Relaxed structures: amorphous Ta67Si25Sr8 oxide

A learned potential made each cell by melting and quenching, and DFT then relaxed it at 0 K.

A cell of the glass, with its volume free (O68Si8Sr2Ta20), relaxed in r2SCAN+rVV10:
98
Lattice="11.3059 0 0 0 11.3059 0 0 0 11.3059" pbc="T T T"
Ta 6.522 7.917 0.08
O 9.247 5.352 0.154
Ta 8.931 1.127 0.326
O 7.015 0.617 0.768
O 3.529 3.763 0.751
O 2.146 5.996 0.916
O 11.12 7.425 0.94
O 5.982 9.502 0.981
O 3.827 0.158 1.118
O 0.915 3.653 1.117
O 7.204 3.944 1.411
Si 2.279 4.487 1.498
O 7.333 6.945 1.481
Ta 9.355 6.897 1.463
Ta 1.527 7.669 1.774
Ta 5.633 11.232 1.778
O 9.307 1.14 2.066
O 1.725 9.576 2.09
O 1.027 1.168 2.235
Ta 2.36 0.024 2.402
O 5.073 4.956 2.54
O 5.46 1.818 2.574
O 9.896 5.498 2.723
O 3.289 7.343 2.833
Ta 6.208 3.449 2.93
Sr 10.584 2.953 3.049
O 9.514 7.948 3.037
O 2.47 4.552 3.119
O 0.704 7.31 3.4
O 5.634 10.461 3.519
O 7.897 3.005 3.83
Ta 3.977 5.922 3.751
O 3.122 0.41 4.046
Ta 10.348 6.658 4.282
O 5.564 6.723 4.552
O 5.514 3.826 4.767
O 7.159 0.661 4.908
O 0.139 5.201 4.918
O 8.501 6.361 4.942
O 7.57 9.054 4.987
Si 8.026 2.001 5.107
O 0.52 2.675 5.221
O 9.541 1.586 5.271
O 3.016 2.795 5.448
O 3.029 5.627 5.376
Ta 6.23 10.405 5.4
Ta 1.708 4.215 5.545
Ta 7.005 7.327 5.538
Ta 3.284 0.964 5.965
O 10.588 7.742 5.999
O 4.416 10.662 6.11
O 1.522 0.288 6.151
Si 5.746 3.182 6.221
Ta 11.137 1.221 6.34
O 7.367 2.787 6.385
O 5.067 1.769 6.561
O 5.733 8.608 6.575
O 10.398 10.63 6.635
O 7.241 6.581 7.287
O 6.772 10.81 7.343
O 5.453 4.219 7.406
O 1.524 4.356 7.393
Ta 10.65 8.994 7.358
O 10.973 1.862 7.949
O 2.913 1.328 7.96
Ta 5.503 9.627 8.249
Ta 6.358 5.499 8.52
O 0.86 8.935 8.473
O 4.68 6.378 8.736
O 3.716 8.803 8.7
O 9.367 8.856 8.734
Sr 6.74 1.624 8.771
O 7.703 4.206 8.969
Si 1.793 4.673 8.965
O 1.938 6.276 9.153
O 4.836 11.133 9.227
O 3.227 4.086 9.442
O 6.524 8.856 9.568
Ta 3.203 0.861 9.678
Ta 3.429 7.327 9.769
O 0.609 4.036 9.859
Si 1.146 9.394 10.045
O 2.042 10.706 10.008
O 7.086 6.348 10.192
O 4.642 2.074 10.316
Si 9.426 9.425 10.287
O 8.834 10.925 10.386
O 5.631 4.42 10.456
Si 4.243 3.618 10.615
O 1.938 1.937 10.652
O 8.089 2.578 10.73
O 10.993 9.619 10.685
Ta 7.695 4.479 10.944
O 2.01 8.322 10.924
Si 0.649 2.853 10.984
O 10.62 1.988 11.139
O 4.693 7.34 11.219
O 8.676 8.399 11.297

A cell of the glass, with its volume free (O67Si7Sr3Ta20), relaxed in r2SCAN+rVV10:
97
Lattice="11.444 0 0 0 11.444 0 0 0 11.444" pbc="T T T"
Ta 10.913 1.028 0.015
O 5.246 8.089 0.013
Ta 4.269 0.257 0.074
O 5.83 1.329 0.215
Ta 1.075 9.477 0.55
O 2.311 10.931 0.476
O 9.033 5.563 0.631
O 2.369 8.102 0.579
Ta 9.271 3.659 0.833
O 10.862 10.627 0.895
O 8.409 8.157 1.208
O 3.278 1.665 1.307
Si 3.42 3.301 1.258
O 3.832 6.052 1.364
O 11.229 8.242 1.414
O 6.728 6.108 1.55
Si 8.281 6.581 1.645
O 0.271 1.547 1.664
O 2.031 3.897 1.898
Ta 9.661 9.387 1.916
O 4.357 10.895 1.867
O 10.844 4.127 1.967
O 8.909 2.336 2.129
O 4.665 3.743 2.223
Sr 0.923 6.233 2.332
O 8.767 10.983 2.514
Ta 2.691 0.054 2.562
Ta 5.348 5.483 2.658
O 1.398 10.108 2.655
Ta 0.608 2.995 2.972
O 8.935 6.448 3.116
O 2.062 1.73 3.54
O 9.926 8.866 3.648
Ta 9.072 1.072 3.651
O 4.771 6.974 3.7
O 6.424 5.064 4.132
O 10.717 2.107 4.171
O 0.701 4.477 4.249
O 3.335 11.166 4.347
O 7.709 1.628 4.612
O 11.323 6.927 4.791
Ta 9.214 7.332 4.876
O 7.314 7.413 5.106
O 4.547 2.297 5.186
Sr 0.417 9.606 5.189
O 9.927 11.384 5.152
Ta 2.833 1.245 5.435
O 4.192 5.078 5.364
Ta 5.67 6.455 5.379
O 1.016 0.597 5.671
Ta 11.275 5.211 5.828
O 2.371 3.146 5.928
Si 3.937 3.632 5.985
O 9.448 5.773 5.962
O 9.431 8.764 6.127
Ta 10.859 1.585 6.35
O 10.65 3.469 6.302
O 7.26 10.769 6.411
O 4.602 7.758 6.49
Sr 6.48 1.606 6.767
Ta 8.967 10.528 6.87
O 3.342 0.931 7.238
O 9.266 1.081 7.239
O 6.158 5.914 7.247
O 4.687 3.494 7.433
O 0.745 5.664 7.406
O 11.038 10.307 7.583
O 0.466 1.74 7.884
O 1.159 8.282 7.875
O 3.421 5.671 7.96
Ta 5.029 7.097 8.194
Ta 1.924 6.657 8.59
Si 0.728 9.722 8.565
O 1.968 10.739 8.562
Ta 2.121 1.225 8.734
O 8.626 10.26 8.744
O 2.47 3.196 8.886
O 6.172 8.365 9.048
O 3.432 7.868 9.236
Ta 4.106 4.017 9.268
O 7.174 0.949 9.495
O 5.733 3.052 9.583
O 4.832 5.816 9.942
Si 8.08 11.096 9.981
O 3.478 1.179 10.095
O 0.486 9.347 10.168
O 0.778 0.9 10.257
O 4.805 10.331 10.328
O 1.957 6.093 10.356
Si 5.926 9.172 10.443
Si 6.656 2.145 10.523
O 9.218 0.36 10.861
O 7.255 10.004 10.891
O 10.426 2.863 11.064
O 7.752 3.095 11.22
O 3.678 3.766 11.181
Ta 3.717 6.958 11.21

A cell of the glass, with its volume free (O68Si8Sr2Ta20), relaxed in r2SCAN+rVV10:
98
Lattice="11.0627 0 0 0 11.0627 0 0 0 11.0627" pbc="T T T"
O 0.22 0.066 0.107
O 4.174 7.864 0.157
O 1.754 8.955 0.35
O 8.344 10.895 0.373
O 3.902 10.514 0.472
O 9.922 8.966 0.607
Sr 4.981 4.257 0.714
Ta 8.716 3.388 0.787
Si 3.295 9.063 0.817
Ta 9.937 0.243 1.389
O 4.779 1.768 1.402
O 9.998 2.145 1.453
O 6.987 9.052 1.516
O 7.222 2.91 1.734
O 9.206 4.842 1.932
O 3.328 8.578 2.368
O 2.372 0.503 2.754
O 7.788 0.531 2.92
O 2.93 3.271 2.944
O 0.256 4.159 2.943
O 4.959 5.681 2.918
Ta 3.799 1.523 3.012
O 10.508 10.761 3.002
Ta 6.922 9.847 3.238
Ta 3.909 7.262 3.574
O 5.291 0.19 3.655
Ta 7.463 2.283 3.701
O 2.434 6.024 3.682
O 5.496 2.922 3.825
Ta 9.556 4.743 3.789
O 5.57 8.493 3.808
O 7.442 4.467 3.947
O 8.48 9.076 3.853
Ta 1.724 4.283 4.024
O 9.224 2.783 4.105
O 9.294 6.564 4.147
Ta 5.597 4.746 4.575
Sr 0.894 0.305 4.752
O 0.333 8.346 4.927
O 3.065 8.2 5.025
O 3.586 1.257 5.053
O 0.104 5.075 5.173
O 5.035 6.597 5.197
Ta 9.477 8.157 5.296
O 7.041 1.56 5.398
O 1.588 2.893 5.365
O 3.834 4.15 5.449
O 6.62 10.057 5.408
Ta 5.405 0.559 5.625
O 7.572 7.649 5.937
Si 1.673 8.186 5.861
Ta 5.883 8.258 5.901
O 9.047 4.578 6.292
O 6.376 4.726 6.316
Ta 3.193 2.699 6.522
O 9.406 9.706 6.504
Si 10.434 5.429 6.597
O 1.735 9.655 6.562
O 10.004 6.973 6.726
O 4.52 10.182 6.682
O 1.708 6.964 6.919
O 4.887 1.863 7.005
O 1.876 1.102 7.19
Si 7.684 4.548 7.219
O 5.401 7.769 7.628
O 10.316 0.75 7.768
O 7.564 3.113 7.917
O 0.22 4.968 7.868
Ta 3.007 10.324 7.903
Si 9.207 10.582 7.859
O 7.772 0.258 8.012
O 2.765 3.535 8.161
O 7.874 5.757 8.279
Si 0.729 0.953 8.385
Ta 1.527 6.175 8.725
O 3.429 8.914 8.935
O 3.56 0.656 9.048
O 3.412 6.28 9.011
O 1.144 10.514 8.954
Ta 7.189 1.745 9.178
O 9.462 9.671 9.222
O 0.863 2.208 9.383
Ta 4.837 7.53 9.456
O 0.607 7.583 9.472
Si 2.076 3.275 9.657
Si 7.601 5.993 9.855
O 6.372 8.773 9.852
O 5.684 2.678 9.974
O 6.126 0.303 10.069
O 1.516 4.741 10.08
O 5.971 6.058 10.081
O 8.595 2.143 10.272
Ta 0.199 9.321 10.42
O 8.378 7.247 10.491
Ta 4.522 1.092 10.641
O 8.018 4.653 10.624
O 3.167 2.724 10.702
Ta 7.911 9.116 10.863

A cell of the glass, with its volume free (O67Si7Sr3Ta20), relaxed in r2SCAN+rVV10:
97
Lattice="11.199 0 0 0 11.199 0 0 0 11.199" pbc="T T T"
O 1.75 0.326 0.059
Ta 3.334 5.8 0.096
O 10.56 7.148 0.223
O 4.878 4.636 0.253
Ta 8.054 9.319 0.323
Ta 0.275 3.561 0.521
O 8.051 0.025 0.706
O 10.234 2.179 0.653
O 8.579 5.387 0.69
O 1.263 8.8 0.743
Ta 4.886 9.313 0.742
O 6.379 2.469 0.821
Ta 2.972 1.3 0.863
Ta 8.21 1.864 0.977
O 4.456 7.322 1.003
O 1.902 2.863 1.178
O 4.471 0.001 1.349
O 2.127 5.475 1.472
O 6.695 8.4 1.645
Ta 10.971 8.101 1.775
O 9.253 9.088 1.79
O 10.806 4.204 2.204
O 8.385 3.348 2.311
Ta 8.661 5.326 2.604
O 9.76 6.785 2.707
O 4.597 9.224 2.744
O 9.151 1.18 2.843
Ta 5.546 7.354 2.911
O 3.118 1.288 2.973
O 6.935 6.044 3.027
O 1.06 7.206 3.054
O 0.203 9.646 3.054
O 6.688 10.944 3.095
O 3.999 6.189 3.378
Ta 4.956 11.169 3.36
O 0.584 2.036 3.521
Ta 9.984 2.724 3.54
Ta 2.245 5.68 3.469
O 2.46 3.82 3.746
Si 2.131 2.227 3.928
Sr 8.96 10.259 4.04
O 9.356 4.505 4.27
O 5.466 1.591 4.556
Ta 0.804 8.741 4.595
O 5.64 7.878 4.689
O 2.783 8.466 4.695
O 10.319 8.122 4.995
O 4.697 10.44 5.134
O 1.592 5.928 5.293
O 9.863 2.116 5.374
O 2.394 1.784 5.453
O 0.843 10.36 5.607
Ta 4.225 8.58 5.965
O 7.183 10.656 6.116
Ta 5.784 0.856 6.209
Sr 9.648 6.161 6.272
Si 1.977 6.635 6.732
O 1.097 8.018 6.738
Si 9.831 2.821 6.835
O 3.571 6.932 6.762
Si 2.701 1.607 7.028
O 8.617 3.91 6.954
O 8.291 8.26 6.973
O 4.193 1.002 7.211
O 6.75 2.051 7.234
O 0.009 3.588 7.248
Si 7.152 9.408 7.198
O 3.141 9.639 7.179
O 5.665 8.846 7.255
Ta 1.314 9.947 7.444
O 2.685 3.075 7.722
O 1.596 0.662 7.769
O 10.514 9.987 7.833
O 1.414 5.759 7.937
O 9.389 1.853 8.065
Ta 7.795 3.059 8.644
O 10.019 7.033 8.621
O 7.726 9.987 8.601
Ta 1.344 3.975 8.668
Ta 9.324 8.83 8.687
O 8.326 4.811 9.265
O 1.266 9.367 9.321
O 6.063 3.308 9.469
Sr 10.803 0.598 9.807
O 0.783 2.665 9.904
O 2.575 4.602 10.068
O 8.318 2.205 10.291
O 10.965 4.859 10.344
Ta 9.359 6.068 10.275
O 2.547 7.189 10.255
O 8.188 7.721 10.287
O 9.618 9.74 10.388
Si 2.067 8.718 10.551
O 3.513 9.462 10.7
O 4.087 2.162 10.801
O 6.263 9.733 10.795
Si 5.377 3.165 10.921

A cell of the glass, with its volume free (O68Si8Sr2Ta20), relaxed in r2SCAN+rVV10:
98
Lattice="11.2946 0 0 0 11.2946 0 0 0 11.2946" pbc="T T T"
O 10.025 0.473 0.067
Ta 6.087 3.152 0.248
O 6.701 8.572 0.32
O 7.174 1.618 0.449
O 0.582 8.048 0.358
O 1.174 2.821 0.748
O 9.552 2.845 0.679
O 3.439 9.844 0.765
Ta 8.733 4.732 0.927
O 4.419 2.713 1.03
O 3.008 4.902 1.119
O 8.235 6.566 1.307
Ta 8.237 8.537 1.365
O 8.336 10.49 1.536
Ta 8.687 1.038 1.56
O 6.951 4.109 1.666
Ta 2.733 3.162 1.847
Si 0.267 7.65 1.9
O 11.194 6.085 1.998
O 2.729 1.203 2.179
O 10.232 8.567 2.329
Ta 3.456 10.815 2.422
O 10.412 1.051 2.498
O 9.23 4.459 2.808
O 1.541 8.007 2.829
O 5.067 10.973 3.136
O 7.706 1.398 3.163
Sr 6.205 6.152 3.183
O 7.796 8.336 3.217
O 0.435 3.244 3.353
O 3.188 3.657 3.642
Ta 10.755 5.109 3.668
Si 11.048 1.812 3.777
O 4.298 7.974 3.772
O 1.436 5.63 4.033
O 2.549 10.366 4.013
O 10.085 6.823 4.311
Ta 2.646 7.393 4.321
Ta 9.475 8.625 4.31
O 0.74 0.808 4.629
O 9.752 2.06 4.725
O 8.775 10.488 4.695
Si 2.518 4.608 4.778
Ta 8.042 1.27 5.021
O 6.124 4.986 5.108
O 11.115 9.403 5.06
O 3.461 5.841 5.243
O 10.563 4.533 5.472
Sr 4.75 9.926 5.466
Ta 1.298 10.488 5.512
O 2.206 8.535 5.692
O 7.189 2.711 5.831
O 1.766 3.782 5.927
O 8.459 8.298 5.914
O 6.757 11.276 5.905
Si 6.245 3.986 6.303
Si 0.278 3.952 6.575
Ta 8.107 10.021 6.63
O 9.082 0.637 6.709
O 2.777 10.793 6.789
O 4.855 3.29 6.919
O 10.971 2.562 7.099
O 0.413 0.028 7.252
Si 10.468 1.1 7.442
O 6.9 4.683 7.664
O 0.377 5.066 7.729
O 6.633 9.315 7.698
O 2.356 2.046 7.797
O 9.291 9.854 8.094
Ta 3.981 2.707 8.514
Ta 2.281 0.241 8.575
O 4.582 5.87 8.95
O 9.987 1.072 9.009
O 4.031 0.859 9.14
O 10.866 7.276 9.226
Ta 6.349 5.314 9.347
O 7.117 7.055 9.406
Ta 11.252 5.405 9.545
O 2.489 9.848 9.547
O 5.645 3.128 9.614
Ta 6.634 8.911 9.629
O 11.027 3.452 9.688
O 3.123 3.868 9.706
O 4.876 9.32 9.832
O 11.237 9.82 9.798
Ta 9.523 10.657 9.836
O 1.162 0.983 9.971
O 7.624 10.495 10.005
O 1.51 5.699 10.399
Si 10.924 8.359 10.397
O 7.595 4.35 10.585
Ta 3.46 5.601 10.608
Si 3.449 9.113 10.612
O 3.361 7.512 10.836
Ta 11.182 2.094 10.894
O 9.936 5.422 10.922
O 9.388 8.724 10.942
O 5.291 5.141 11.192

A cell of the glass, with its volume free (O67Si7Sr3Ta20), relaxed in r2SCAN+rVV10:
97
Lattice="11.4507 0 0 0 11.4507 0 0 0 11.4507" pbc="T T T"
O 2.048 1.491 0.005
Si 6.385 8.912 0.128
O 4.033 11.023 0.113
O 4.48 2.591 0.382
O 9.778 1.562 0.498
Si 10.95 5.825 0.527
O 7.766 7.982 0.504
O 4.142 5.194 0.718
O 7.024 0.799 0.789
O 11.42 4.32 0.777
O 1.605 9.742 0.9
O 5.337 7.766 0.988
O 0.756 6.73 1.067
O 9.511 6.306 1.209
Si 3.991 3.721 1.43
O 2.362 3.61 1.586
Ta 9.595 8.716 1.72
O 6.355 9.69 1.686
O 9.13 10.524 1.822
Sr 2.225 0.21 2.18
Ta 9.603 0.983 2.252
Ta 6.316 0.031 2.445
O 4.69 0.73 2.599
O 6.539 5.818 2.665
Ta 6.51 7.66 2.65
O 11.259 0.622 2.804
O 9.641 2.88 2.797
O 4.788 3.805 2.83
O 10.923 8.533 2.88
O 8.296 8.086 3.094
O 7.819 0.985 3.38
Sr 1.386 5.631 3.445
O 10.445 5.628 3.9
Ta 6.167 4.43 4.081
O 3.394 6.652 4.099
Ta 9.868 3.932 4.285
O 5.77 7.964 4.271
O 8.024 4.544 4.442
O 6.205 10.834 4.361
O 0.455 3.554 4.583
O 6.202 2.657 4.779
Sr 9.954 7.721 5.029
Ta 6.681 0.918 5.313
O 5.421 5.408 5.443
Ta 4.378 7.152 5.495
O 0.829 7.097 5.568
O 3.751 8.966 5.643
O 2.512 2.189 5.695
O 9.672 2.902 5.9
Si 1.37 3.325 5.893
O 9.746 9.854 6.115
O 2.189 4.654 6.292
O 8.097 0.721 6.439
O 2.796 11.29 6.429
O 5.309 0.975 6.65
Si 3.171 9.814 6.874
Ta 3.567 1.467 7.14
O 3.221 6.721 7.101
O 5.867 7.693 7.127
O 0.465 2.934 7.203
Si 10.373 2.421 7.274
Ta 1.172 7.339 7.315
O 1.846 9.105 7.441
Ta 9.165 10.844 7.451
O 10.44 0.823 7.561
O 10.674 7.518 7.673
O 3.803 3.281 7.809
O 7.357 10.061 7.81
O 4.355 9.854 8.044
Ta 2.939 4.95 8.147
Ta 5.97 8.975 8.363
O 9.484 3.063 8.469
O 1.265 5.793 8.486
O 3.131 0.942 8.91
O 9.748 9.823 9.023
O 4.331 5.765 9.241
Ta 10.261 8.089 9.44
O 8.452 7.253 9.499
O 0.769 8.287 9.591
O 5.714 1.025 9.911
O 8.307 1.005 9.872
O 2.354 4.026 9.974
O 11.33 2.633 10.203
O 5.697 8.183 10.153
Ta 9.44 2.569 10.314
O 10.506 6.163 10.43
O 6.879 10.202 10.622
Si 7.004 0.407 10.656
Ta 3.923 1.102 10.679
O 8.673 4.183 10.905
Ta 4.636 6.482 10.948
O 6.517 5.784 10.993
Ta 8.318 6.125 11.018
O 3.026 7.541 11.041
Ta 1.346 3.231 11.273
Ta 1.316 8.258 11.432
O 10.557 8.609 11.444
